Relaxed structures from a DFT study of Ag at the coincidence interface of Cu(111) with two sheets of graphene

They can include metastable forms and reference structures, such as a clean host or a free molecule. Learned potentials proposed many of the starting structures, and made any amorphous part.

A slab (AgC52Cu84), relaxed in r2SCAN+rVV10 with the first 38 atoms held:
137
Lattice="7.5521 4.3602 0 -7.5521 4.3602 0 0 0 31.86" pbc="T T F"
C -0.976 0.972 9.832
C 1.734 1.643 9.83
C 3.09 1.979 9.83
C -0.589 2.314 9.825
C 0.766 2.649 9.824
C -2.912 2.985 9.829
C -1.557 3.321 9.824
C 3.477 3.32 9.829
C -5.236 3.655 9.83
C 4.833 3.656 9.832
C -3.881 3.991 9.83
C 1.154 3.991 9.818
C 2.509 4.326 9.824
C -6.204 4.662 9.83
C -1.17 4.662 9.818
C 0.186 4.997 9.815
C 5.22 4.997 9.832
C -3.493 5.333 9.83
C -2.138 5.668 9.824
C 2.897 5.668 9.825
C 4.252 6.003 9.832
C 0.573 6.339 9.818
C 1.929 6.674 9.824
C -1.75 7.01 9.825
C -0.395 7.345 9.824
C -0.008 8.686 9.829
Cu -1.072 1.363 13.087
Cu 1.446 1.365 13.088
Cu -4.851 3.544 13.088
Cu -2.331 3.541 13.09
Cu 0.188 3.544 13.093
Cu 2.705 3.545 13.09
Cu 5.219 3.543 13.087
Cu -3.59 5.722 13.088
Cu -1.074 5.722 13.093
Cu 1.443 5.726 13.093
Cu 3.962 5.725 13.087
Cu 0.183 7.905 13.09
Ag -1.913 7.029 3.755
C -1.86 7.005 6.444
C 0.27 1.304 6.476
C 1.625 1.639 6.475
C -2.054 1.975 6.475
C -0.698 2.309 6.475
C -4.378 2.645 6.471
C -3.022 2.98 6.472
C 2.012 2.98 6.476
C 3.366 3.316 6.475
C -5.346 3.65 6.471
C -0.311 3.65 6.474
C 1.044 3.986 6.474
C 6.08 3.99 6.468
C -2.635 4.321 6.47
C 7.436 4.323 6.474
C -1.279 4.655 6.473
C 3.755 4.657 6.472
C -4.96 4.992 6.475
C 5.111 4.994 6.475
C -3.605 5.327 6.474
C 1.432 5.327 6.473
C 2.788 5.663 6.471
C -0.889 5.995 6.466
C 0.465 6.333 6.471
C -3.22 6.668 6.468
C 0.851 7.675 6.469
Cu 0.185 0.637 15.126
Cu -3.592 2.817 15.126
Cu -1.074 2.816 15.127
Cu 1.445 2.817 15.127
Cu 3.962 2.816 15.126
Cu -4.85 4.997 15.126
Cu -2.333 4.996 15.127
Cu 0.185 4.997 15.129
Cu 2.703 4.997 15.127
Cu 5.22 4.997 15.124
Cu -1.074 7.177 15.127
Cu 1.443 7.178 15.127
Cu -2.328 2.093 17.176
Cu 0.19 2.093 17.177
Cu 2.708 2.093 17.177
Cu -6.104 4.274 17.177
Cu -3.586 4.273 17.177
Cu -1.069 4.273 17.178
Cu 1.449 4.273 17.178
Cu 3.966 4.273 17.176
Cu 6.483 4.274 17.177
Cu -2.327 6.453 17.177
Cu 0.19 6.454 17.178
Cu 2.707 6.453 17.177
Cu -1.069 1.366 19.234
Cu 1.448 1.366 19.234
Cu -4.846 3.546 19.234
Cu -2.328 3.546 19.234
Cu 0.189 3.546 19.234
Cu 2.707 3.546 19.234
Cu 5.224 3.546 19.234
Cu -3.587 5.726 19.234
Cu -1.069 5.726 19.234
Cu 1.448 5.726 19.234
Cu 3.965 5.726 19.234
Cu 0.189 7.906 19.234
Cu 0.189 0.639 21.291
Cu -3.587 2.819 21.291
Cu -1.069 2.819 21.291
Cu 1.448 2.819 21.291
Cu 3.965 2.819 21.291
Cu -4.845 4.999 21.291
Cu -2.328 4.999 21.291
Cu 0.189 4.999 21.291
Cu 2.707 4.999 21.291
Cu 5.224 4.999 21.291
Cu -1.069 7.18 21.291
Cu 1.448 7.179 21.291
Cu -2.323 2.095 23.343
Cu 0.194 2.095 23.343
Cu 2.712 2.095 23.343
Cu -6.099 4.276 23.343
Cu -3.582 4.275 23.343
Cu -1.064 4.276 23.343
Cu 1.453 4.276 23.343
Cu 3.97 4.276 23.343
Cu 6.488 4.276 23.343
Cu -2.323 6.456 23.343
Cu 0.194 6.456 23.343
Cu 2.712 6.456 23.343
Cu -1.065 1.368 25.381
Cu 1.452 1.368 25.381
Cu -4.841 3.548 25.381
Cu -2.324 3.548 25.381
Cu 0.193 3.548 25.381
Cu 2.711 3.548 25.381
Cu 5.228 3.548 25.381
Cu -3.583 5.728 25.381
Cu -1.065 5.728 25.381
Cu 1.452 5.728 25.381
Cu 3.969 5.728 25.381
Cu 0.193 7.909 25.381

A slab (C52Cu84), relaxed in r2SCAN+rVV10 with the first 38 atoms held:
136
Lattice="7.5521 4.3602 0 -7.5521 4.3602 0 0 0 31.86" pbc="T T F"
C -0.976 0.972 9.832
C 1.734 1.643 9.83
C 3.09 1.979 9.83
C -0.589 2.314 9.825
C 0.766 2.649 9.824
C -2.912 2.985 9.829
C -1.557 3.321 9.824
C 3.477 3.32 9.829
C -5.236 3.655 9.83
C 4.833 3.656 9.832
C -3.881 3.991 9.83
C 1.154 3.991 9.818
C 2.509 4.326 9.824
C -6.204 4.662 9.83
C -1.17 4.662 9.818
C 0.186 4.997 9.815
C 5.22 4.997 9.832
C -3.493 5.333 9.83
C -2.138 5.668 9.824
C 2.897 5.668 9.825
C 4.252 6.003 9.832
C 0.573 6.339 9.818
C 1.929 6.674 9.824
C -1.75 7.01 9.825
C -0.395 7.345 9.824
C -0.008 8.686 9.829
Cu -1.072 1.363 13.087
Cu 1.446 1.365 13.088
Cu -4.851 3.544 13.088
Cu -2.331 3.541 13.09
Cu 0.188 3.544 13.093
Cu 2.705 3.545 13.09
Cu 5.219 3.543 13.087
Cu -3.59 5.722 13.088
Cu -1.074 5.722 13.093
Cu 1.443 5.726 13.093
Cu 3.962 5.725 13.087
Cu 0.183 7.905 13.09
C 0.444 1.294 6.465
C 1.799 1.63 6.465
C -1.88 1.965 6.465
C -0.525 2.301 6.465
C -4.204 2.636 6.465
C -2.849 2.972 6.465
C 2.186 2.971 6.465
C 3.542 3.307 6.465
C -5.172 3.642 6.465
C -0.137 3.642 6.463
C 1.218 3.978 6.463
C 6.253 3.978 6.465
C -2.461 4.313 6.464
C -1.106 4.649 6.463
C 3.929 4.649 6.465
C -4.785 4.984 6.465
C 5.285 4.984 6.466
C -3.429 5.319 6.465
C 1.605 5.319 6.463
C 2.961 5.655 6.465
C -0.718 5.99 6.463
C 0.637 6.326 6.463
C -3.042 6.661 6.465
C -1.687 6.996 6.465
C 1.024 7.667 6.464
C 0.056 8.674 6.465
Cu 0.185 0.638 15.126
Cu -3.592 2.817 15.125
Cu -1.074 2.816 15.127
Cu 1.445 2.817 15.127
Cu 3.962 2.816 15.126
Cu -4.85 4.997 15.126
Cu -2.333 4.996 15.127
Cu 0.185 4.997 15.129
Cu 2.703 4.997 15.127
Cu 5.22 4.997 15.124
Cu -1.074 7.178 15.127
Cu 1.443 7.178 15.127
Cu -2.328 2.093 17.176
Cu 0.19 2.094 17.177
Cu 2.708 2.093 17.177
Cu -6.104 4.274 17.177
Cu -3.587 4.273 17.177
Cu -1.069 4.273 17.178
Cu 1.449 4.273 17.178
Cu 3.966 4.273 17.176
Cu 6.483 4.274 17.176
Cu -2.327 6.453 17.177
Cu 0.19 6.454 17.178
Cu 2.707 6.454 17.177
Cu -1.07 1.366 19.233
Cu 1.448 1.366 19.234
Cu -4.846 3.546 19.234
Cu -2.328 3.546 19.234
Cu 0.189 3.546 19.234
Cu 2.707 3.546 19.234
Cu 5.224 3.546 19.233
Cu -3.587 5.726 19.234
Cu -1.07 5.727 19.234
Cu 1.448 5.727 19.234
Cu 3.965 5.726 19.233
Cu 0.189 7.907 19.234
Cu 0.189 0.64 21.291
Cu -3.587 2.82 21.291
Cu -1.07 2.82 21.291
Cu 1.448 2.82 21.291
Cu 3.965 2.82 21.291
Cu -4.846 5 21.291
Cu -2.328 5 21.291
Cu 0.189 5 21.291
Cu 2.707 5 21.291
Cu 5.224 5 21.291
Cu -1.07 7.18 21.291
Cu 1.448 7.18 21.291
Cu -2.323 2.096 23.342
Cu 0.194 2.096 23.342
Cu 2.711 2.096 23.342
Cu -6.1 4.276 23.342
Cu -3.582 4.276 23.342
Cu -1.065 4.276 23.342
Cu 1.453 4.276 23.342
Cu 3.97 4.276 23.342
Cu 6.487 4.276 23.342
Cu -2.323 6.456 23.342
Cu 0.194 6.456 23.342
Cu 2.711 6.456 23.342
Cu -1.066 1.369 25.381
Cu 1.452 1.369 25.381
Cu -4.842 3.549 25.381
Cu -2.324 3.549 25.381
Cu 0.193 3.549 25.381
Cu 2.71 3.549 25.381
Cu 5.228 3.549 25.381
Cu -3.583 5.729 25.381
Cu -1.066 5.729 25.381
Cu 1.452 5.729 25.381
Cu 3.969 5.729 25.381
Cu 0.193 7.909 25.381

A slab (AgC52Cu84, net moment 1 μB), relaxed in r2SCAN+rVV10 with the first 38 atoms held:
137
Lattice="7.5521 4.3602 0 -7.5521 4.3602 0 0 0 31.86" pbc="T T F"
C -0.976 0.972 9.832
C 1.734 1.643 9.83
C 3.09 1.979 9.83
C -0.589 2.314 9.825
C 0.766 2.649 9.824
C -2.912 2.985 9.829
C -1.557 3.321 9.824
C 3.477 3.32 9.829
C -5.236 3.655 9.83
C 4.833 3.656 9.832
C -3.881 3.991 9.83
C 1.154 3.991 9.818
C 2.509 4.326 9.824
C -6.204 4.662 9.83
C -1.17 4.662 9.818
C 0.186 4.997 9.815
C 5.22 4.997 9.832
C -3.493 5.333 9.83
C -2.138 5.668 9.824
C 2.897 5.668 9.825
C 4.252 6.003 9.832
C 0.573 6.339 9.818
C 1.929 6.674 9.824
C -1.75 7.01 9.825
C -0.395 7.345 9.824
C -0.008 8.686 9.829
Cu -1.072 1.363 13.087
Cu 1.446 1.365 13.088
Cu -4.851 3.544 13.088
Cu -2.331 3.541 13.09
Cu 0.188 3.544 13.093
Cu 2.705 3.545 13.09
Cu 5.219 3.543 13.087
Cu -3.59 5.722 13.088
Cu -1.074 5.722 13.093
Cu 1.443 5.726 13.093
Cu 3.962 5.725 13.087
Cu 0.183 7.905 13.09
Ag 1.608 5.496 3.694
C 0.018 0.053 6.47
C 0.406 1.394 6.469
C 1.761 1.729 6.469
C -1.918 2.065 6.47
C -0.563 2.4 6.469
C -4.241 2.737 6.471
C -2.885 3.071 6.47
C 2.149 3.07 6.47
C 3.504 3.406 6.469
C -5.21 3.742 6.469
C -0.176 3.741 6.469
C 1.18 4.074 6.469
C 6.215 4.077 6.47
C -2.499 4.413 6.467
C -1.144 4.748 6.467
C 3.893 4.747 6.472
C -4.822 5.083 6.468
C 5.248 5.083 6.471
C -3.467 5.419 6.467
C 1.568 5.419 6.458
C 2.926 5.755 6.47
C -0.757 6.09 6.469
C 0.597 6.427 6.469
C -3.08 6.76 6.467
C -1.725 7.096 6.469
C 0.987 7.768 6.471
Cu 0.185 0.638 15.126
Cu -3.592 2.817 15.126
Cu -1.074 2.816 15.127
Cu 1.445 2.817 15.127
Cu 3.962 2.816 15.126
Cu -4.85 4.997 15.126
Cu -2.333 4.996 15.127
Cu 0.185 4.997 15.129
Cu 2.703 4.997 15.127
Cu 5.22 4.997 15.124
Cu -1.074 7.177 15.127
Cu 1.443 7.178 15.127
Cu -2.328 2.093 17.176
Cu 0.19 2.093 17.177
Cu 2.708 2.093 17.177
Cu -6.104 4.274 17.177
Cu -3.587 4.273 17.177
Cu -1.069 4.273 17.178
Cu 1.449 4.273 17.178
Cu 3.966 4.273 17.176
Cu 6.483 4.274 17.176
Cu -2.327 6.453 17.177
Cu 0.19 6.454 17.178
Cu 2.707 6.453 17.177
Cu -1.07 1.366 19.233
Cu 1.448 1.366 19.234
Cu -4.846 3.546 19.234
Cu -2.328 3.546 19.234
Cu 0.189 3.546 19.234
Cu 2.707 3.546 19.234
Cu 5.224 3.546 19.233
Cu -3.587 5.726 19.234
Cu -1.07 5.726 19.234
Cu 1.448 5.726 19.234
Cu 3.965 5.726 19.233
Cu 0.189 7.907 19.234
Cu 0.189 0.639 21.291
Cu -3.587 2.819 21.291
Cu -1.07 2.82 21.291
Cu 1.448 2.82 21.291
Cu 3.965 2.82 21.291
Cu -4.846 5 21.291
Cu -2.328 5 21.291
Cu 0.189 5 21.291
Cu 2.706 5 21.291
Cu 5.224 5 21.291
Cu -1.07 7.18 21.291
Cu 1.448 7.18 21.291
Cu -2.323 2.096 23.342
Cu 0.194 2.096 23.342
Cu 2.711 2.096 23.342
Cu -6.1 4.276 23.342
Cu -3.582 4.276 23.342
Cu -1.065 4.276 23.343
Cu 1.453 4.276 23.342
Cu 3.97 4.276 23.342
Cu 6.487 4.276 23.342
Cu -2.323 6.456 23.342
Cu 0.194 6.456 23.343
Cu 2.711 6.456 23.342
Cu -1.066 1.368 25.381
Cu 1.452 1.368 25.381
Cu -4.842 3.549 25.381
Cu -2.324 3.549 25.381
Cu 0.193 3.549 25.381
Cu 2.71 3.549 25.381
Cu 5.228 3.549 25.381
Cu -3.583 5.729 25.381
Cu -1.066 5.729 25.381
Cu 1.452 5.729 25.381
Cu 3.969 5.729 25.381
Cu 0.193 7.909 25.381
